Relaxed structures: F-43m ZnS(110) on P-3m1 Sm2O2Se(01-11)

3 cells of ZnS(110) on 2 of Sm2O2Se(01-11), with [1-10] along [2-1-10]; the film is strained by +3.4% and −4.2% in the plane and +1.2% along its normal. The learned potential PET-MAD placed the film on the substrate, for up to three pairs of terminations. DFT then relaxed up to 6 Å on each side of the interface, with the rest of the substrate held and the rest of the film rigid, and the same atoms of each slab alone.

The interface (24 O, 30 S, 12 Se, 24 Sm and 30 Zn atoms), relaxed in r2SCAN+rVV10:
120
Lattice="3.9268 0 0 0 15.439 0 0 0 50.4" pbc="T T F"
O 3.926 3.087 7.415
O 1.962 10.806 7.415
Se 1.963 7.395 7.835
Se 0 15.115 7.835
Sm 1.962 2.127 7.938
Sm 3.925 9.847 7.938
Sm 3.926 5.106 8.293
Sm 1.962 12.826 8.293
O 1.963 4.166 8.989
O 3.926 11.886 8.989
O 1.965 1.567 10.106
O 0.001 9.287 10.106
Sm 3.926 0.562 10.777
Sm 1.963 8.282 10.777
Se 3.925 5.965 10.993
Se 1.962 13.685 10.993
Sm 1.965 3.622 11.134
Sm 0.001 11.341 11.134
O 0.002 2.641 11.809
O 1.965 10.36 11.809
O 0 0.104 13.002
O 1.963 7.823 13.002
Sm 0 6.793 13.759
Sm 1.963 14.512 13.759
Se 1.963 4.494 13.894
Se 0 12.214 13.894
Sm 0 2.196 14.028
Sm 1.963 9.915 14.028
O 1.963 1.165 14.785
O 0 8.885 14.785
O 0 6.325 16.055
O 1.963 14.045 16.055
Sm 1.963 5.295 16.812
Sm 0 13.014 16.812
Se 0 2.996 16.947
Se 1.963 10.716 16.947
Sm 1.963 0.698 17.081
Sm 0 8.417 17.081
O 1.963 7.387 17.838
O 0 15.106 17.838
O 1.927 4.821 19.116
O 0.035 12.573 19.076
Sm 1.996 11.54 19.768
Sm 3.889 3.805 19.892
Se 0 9.216 19.89
Se 1.961 1.513 20.1
Sm 1.923 6.93 20.139
Sm 0.044 14.643 20.15
O 2.018 13.637 20.842
O 3.876 5.901 20.895
O 2.028 10.959 21.929
O 3.812 3.368 22.226
Sm 0.033 9.99 22.648
Sm 1.895 2.414 23.036
Se 1.871 7.797 23.046
Sm 2.086 13.003 23.099
Sm 3.757 5.528 23.198
Se 0.15 15.394 23.26
O 0.138 12.047 23.454
O 1.747 4.507 24.009
Zn 0.585 0.387 25.707
S 2.567 1.65 25.791
Zn 1.513 5.206 25.92
S 3.426 6.475 25.917
S 2.517 11.748 25.87
Zn 0.556 10.782 26.422
S 0.705 14.403 27.611
Zn 2.953 7.778 27.729
Zn 2.665 13.149 27.741
Zn 2.861 2.724 27.806
S 0.922 3.954 27.811
S 0.948 9.08 27.835
Zn 0.842 0.15 29.647
S 2.832 11.771 29.64
S 2.814 1.391 29.699
Zn 0.854 5.303 29.671
S 2.817 6.563 29.7
Zn 0.883 10.474 29.709
Zn 2.821 2.736 31.599
S 0.857 4.002 31.598
Zn 2.821 7.882 31.599
S 0.857 9.149 31.598
Zn 2.821 13.028 31.599
S 0.857 14.295 31.598
Zn 0.857 0.162 33.52
S 2.82 1.429 33.52
Zn 0.857 5.309 33.52
S 2.82 6.576 33.52
Zn 0.857 10.455 33.52
S 2.82 11.722 33.52
Zn 2.821 2.736 35.442
S 0.857 4.002 35.442
Zn 2.821 7.882 35.442
S 0.857 9.149 35.442
Zn 2.821 13.028 35.442
S 0.857 14.295 35.442
Zn 0.857 0.162 37.364
S 2.82 1.429 37.364
Zn 0.857 5.309 37.364
S 2.82 6.576 37.364
Zn 0.857 10.455 37.364
S 2.82 11.722 37.364
Zn 2.82 2.745 39.261
S 0.856 4.02 39.304
Zn 2.82 7.891 39.261
S 0.856 9.166 39.304
Zn 2.82 13.038 39.261
S 0.856 14.312 39.304
S 2.818 1.428 41.185
S 2.818 6.574 41.185
S 2.818 11.72 41.185
Zn 0.856 0.155 41.279
Zn 0.856 5.302 41.279
Zn 0.856 10.448 41.279
Zn 2.816 3.111 42.716
Zn 2.816 8.257 42.716
Zn 2.816 13.403 42.716
S 0.853 4.102 43.251
S 0.853 9.248 43.251
S 0.853 14.395 43.251

The strained slab of F-43m ZnS(110) alone (30 S and 30 Zn atoms), relaxed in r2SCAN+rVV10:
60
Lattice="3.9268 0 0 0 15.439 0 0 0 30.72" pbc="T T F"
S 2.819 1.54 6.591
S 2.817 6.688 6.589
S 2.817 11.833 6.59
Zn 0.853 0.554 7.127
Zn 0.852 5.701 7.125
Zn 0.852 10.847 7.126
Zn 2.821 2.743 8.562
Zn 2.821 7.89 8.561
Zn 2.821 13.034 8.561
S 0.857 4.016 8.659
S 0.857 9.162 8.66
S 0.858 14.306 8.659
S 2.821 1.46 10.54
S 2.82 6.608 10.539
S 2.82 11.753 10.54
Zn 0.857 0.187 10.581
Zn 0.857 5.335 10.581
Zn 0.857 10.481 10.581
Zn 2.82 2.747 12.479
S 0.856 4.014 12.478
Zn 2.82 7.894 12.479
S 0.856 9.16 12.478
Zn 2.82 13.04 12.479
S 0.856 14.307 12.478
Zn 0.857 0.174 14.401
S 2.82 1.441 14.4
Zn 0.857 5.32 14.401
S 2.82 6.587 14.4
Zn 0.857 10.467 14.401
S 2.82 11.734 14.4
Zn 2.82 2.747 16.322
S 0.856 4.014 16.322
Zn 2.82 7.894 16.322
S 0.856 9.16 16.322
Zn 2.82 13.04 16.322
S 0.856 14.307 16.322
Zn 0.857 0.174 18.244
S 2.82 1.441 18.244
Zn 0.857 5.32 18.244
S 2.82 6.587 18.244
Zn 0.857 10.467 18.244
S 2.82 11.734 18.244
Zn 2.82 2.757 20.141
Zn 2.82 7.903 20.141
Zn 2.82 13.049 20.141
S 0.856 4.031 20.184
S 0.856 9.178 20.184
S 0.856 14.324 20.184
S 2.818 1.439 22.065
S 2.818 6.586 22.065
S 2.818 11.732 22.065
Zn 0.856 0.167 22.159
Zn 0.856 5.313 22.159
Zn 0.856 10.46 22.159
Zn 2.815 3.122 23.597
Zn 2.815 8.269 23.597
Zn 2.815 13.415 23.597
S 0.853 4.114 24.131
S 0.853 9.26 24.131
S 0.853 14.407 24.131
